Relaxed point defects in AlLiTi2O6 (R3)

Each is one defect in a periodic cell, named by the atoms that it adds and removes. Nearby atoms may have rearranged, and its site needn't be the most stable one. Unless it was free, the lattice is the bulk crystal's, which may come from another functional.

One O vacancy (Al13Li13O77Ti26), relaxed in r2SCAN:
129
Lattice="-2.4736 9.9969 4.5285 9.8944 -2.8563 4.5285 7.4208 7.1407 -4.5285" pbc="T T T"
Ti 9.886 5.711 -2.25
Ti 4.948 5.71 -2.241
Ti 7.417 10 -2.226
O 3.298 2.892 -1.398
O 5.797 4.278 -1.395
O 8.221 5.687 -1.401
O 13.161 5.693 -1.402
O 5.754 7.181 -1.4
O 10.704 7.163 -1.403
O 8.252 8.531 -1.428
O 5.722 9.951 -1.415
O 5.797 12.834 -1.412
Al 4.948 2.856 -0.52
Al 7.411 7.134 -0.524
Al 12.353 7.137 -0.523
Al 4.942 11.419 -0.53
Ti 7.428 12.844 -0.05
Ti 2.473 4.276 -0.032
Ti 7.415 4.284 -0.039
Ti 12.352 4.289 -0.041
Ti 4.949 8.573 -0.023
Ti 9.88 8.569 -0.048
O 1.66 -0.22 0.781
O 4.328 1.537 0.769
O 9.267 1.537 0.769
O 1.442 2.963 0.769
O 6.398 2.977 0.771
O 11.336 2.975 0.765
O 4.117 4.049 0.776
O 9.058 4.051 0.771
O 13.984 4.063 0.779
O 1.849 5.823 0.763
O 6.794 5.823 0.766
O 11.729 5.824 0.768
O 3.92 7.263 0.767
O 8.863 7.263 0.766
O 13.798 7.254 0.772
O 1.641 8.34 0.765
O 6.588 8.339 0.774
O 11.521 8.339 0.766
O 4.319 10.113 0.768
O 9.263 10.109 0.755
O 6.397 11.541 0.756
O 11.343 11.545 0.767
O 4.115 12.625 0.763
O 9.064 12.624 0.773
O 6.798 14.399 0.753
O 3.903 15.879 0.797
Li 2.471 1.426 1.515
Li 7.416 1.433 1.498
Li 12.366 1.436 1.522
Li 0.006 5.689 1.523
Li 4.942 5.712 1.515
Li 9.882 5.715 1.511
Li 2.468 10.001 1.514
Li 7.42 10.001 1.522
Li 12.362 9.997 1.507
Li 4.944 14.295 1.507
Li 9.89 14.282 1.514
Li 14.656 5.702 1.643
Ti 4.941 2.856 2.284
Ti 9.891 2.871 2.276
Ti 2.476 7.141 2.28
Ti 7.421 7.139 2.287
Ti 12.341 7.156 2.285
Ti 4.946 11.426 2.28
Ti 9.892 11.431 2.283
O 5.792 1.414 3.13
O 10.753 1.436 3.122
O 3.272 2.838 3.123
O 8.231 2.823 3.135
O 13.177 2.843 3.131
O 5.765 4.3 3.131
O 10.708 4.313 3.124
O 0.834 4.363 3.109
O 3.333 5.712 3.128
O 8.265 5.701 3.127
O 13.203 5.714 3.122
O 0.811 7.131 3.122
O 5.756 7.122 3.132
O 10.686 7.129 3.13
O 3.294 8.591 3.129
O 8.235 8.592 3.131
O 13.174 8.599 3.126
O 0.853 9.993 3.13
O 5.793 9.992 3.127
O 10.738 9.995 3.129
O 3.282 11.409 3.127
O 8.224 11.404 3.126
O 13.177 11.424 3.142
O 5.762 12.876 3.127
O 10.708 12.877 3.133
O 8.261 14.271 3.124
O 8.25 -0.003 3.154
Al 9.928 0.025 3.971
Al 2.471 4.292 4.001
Al 7.421 4.274 4.008
Al 12.365 4.284 4.004
Al 0.016 8.563 4.005
Al 4.948 8.569 4.009
Al 9.888 8.575 4.014
Al 7.416 12.849 4.002
Al 12.361 12.867 4.024
Ti 7.406 1.407 4.48
Ti 4.946 5.711 4.492
Ti 9.891 5.712 4.497
Ti 2.476 9.996 4.493
Ti 7.416 9.998 4.493
Ti 12.367 10.007 4.491
O 9.037 1.086 5.298
O 6.804 2.96 5.302
O 8.876 4.397 5.293
O 6.59 5.476 5.295
O 4.33 7.249 5.304
O 9.271 7.252 5.299
O 1.459 8.687 5.295
O 6.397 8.69 5.3
O 11.341 8.698 5.298
O 4.118 9.766 5.299
O 9.057 9.767 5.303
O 11.747 11.543 5.303
Li 7.424 7.139 6.019
Ti 7.417 4.27 6.802
Ti 4.938 8.561 6.817
Ti 9.901 8.573 6.816
O 8.247 5.75 7.634
O 5.78 7.152 7.685
O 8.224 8.557 7.671
Ti 7.474 7.092 8.967
